Relaxed structures: RuAl(110) on LaOBr(001) (matlockite structure)

The metal film is strained to fit the substrate, and the learned potential PET-MAD placed it. DFT then relaxed the substrate's upper half and the film's two nearest planes, with the rest of the film rigid.

The substrate's slab alone (12 Br, 12 La and 12 O atoms), relaxed in r2SCAN+rVV10:
36
Lattice="4.1434 4.1434 0 -8.2869 4.1434 0 0 0 32.9736" pbc="T T F"
Br -6.217 4.141 5.5
Br -2.073 4.141 5.5
Br 2.07 4.141 5.5
La -0.002 2.07 7.087
La -4.145 6.213 7.087
La -0.002 6.213 7.087
O -2.074 2.07 8.278
O 2.07 2.07 8.278
O -4.146 4.142 8.278
O -0.002 4.142 8.278
O 4.141 4.142 8.278
O -2.074 6.213 8.278
La -6.217 4.142 9.472
La -2.074 4.142 9.472
La 2.07 4.142 9.472
Br -4.143 2.072 10.97
Br 0 2.072 10.97
Br -4.143 6.215 10.97
Br -6.215 4.143 13.006
Br -2.072 4.143 13.006
Br 2.072 4.143 13.006
La -0.002 2.07 14.503
La -4.145 6.213 14.503
La -0.002 6.213 14.503
O -2.074 2.07 15.696
O 2.069 2.07 15.696
O -4.146 4.141 15.696
O -0.003 4.141 15.696
O 4.141 4.141 15.696
O -2.074 6.213 15.696
La -6.218 4.141 16.887
La -2.074 4.141 16.887
La 2.069 4.141 16.887
Br -0.002 2.07 18.474
Br -4.146 6.213 18.474
Br -0.002 6.213 18.474

The strained film alone (16 Al and 16 Ru atoms), relaxed in r2SCAN+rVV10:
32
Lattice="4.1434 4.1434 0 -8.2869 4.1434 0 0 0 32.9736" pbc="T T F"
Ru 1.286 1.32 20.799
Al -1.304 1.838 20.791
Ru -3.893 2.356 20.799
Ru 3.358 3.392 20.799
Al 0.768 3.91 20.791
Ru -1.822 4.428 20.799
Al -4.411 4.946 20.791
Al -2.34 7.018 20.791
Al 0.25 0.284 22.876
Al 2.322 2.356 22.876
Ru -0.267 2.874 22.876
Al -2.857 3.392 22.876
Ru -5.447 3.91 22.876
Ru 1.804 4.945 22.876
Al -0.785 5.463 22.876
Ru -3.375 5.981 22.876
Ru 1.286 1.32 24.952
Al -1.304 1.838 24.952
Ru -3.893 2.356 24.952
Ru 3.358 3.392 24.952
Al 0.768 3.91 24.952
Ru -1.822 4.428 24.952
Al -4.411 4.946 24.952
Al -2.339 7.017 24.952
Al 0.25 0.284 27.057
Al 2.322 2.356 27.057
Ru -0.268 2.874 27.057
Al -2.857 3.392 27.057
Ru -5.447 3.91 27.057
Ru 1.804 4.946 27.057
Al -0.786 5.463 27.057
Ru -3.375 5.981 27.057
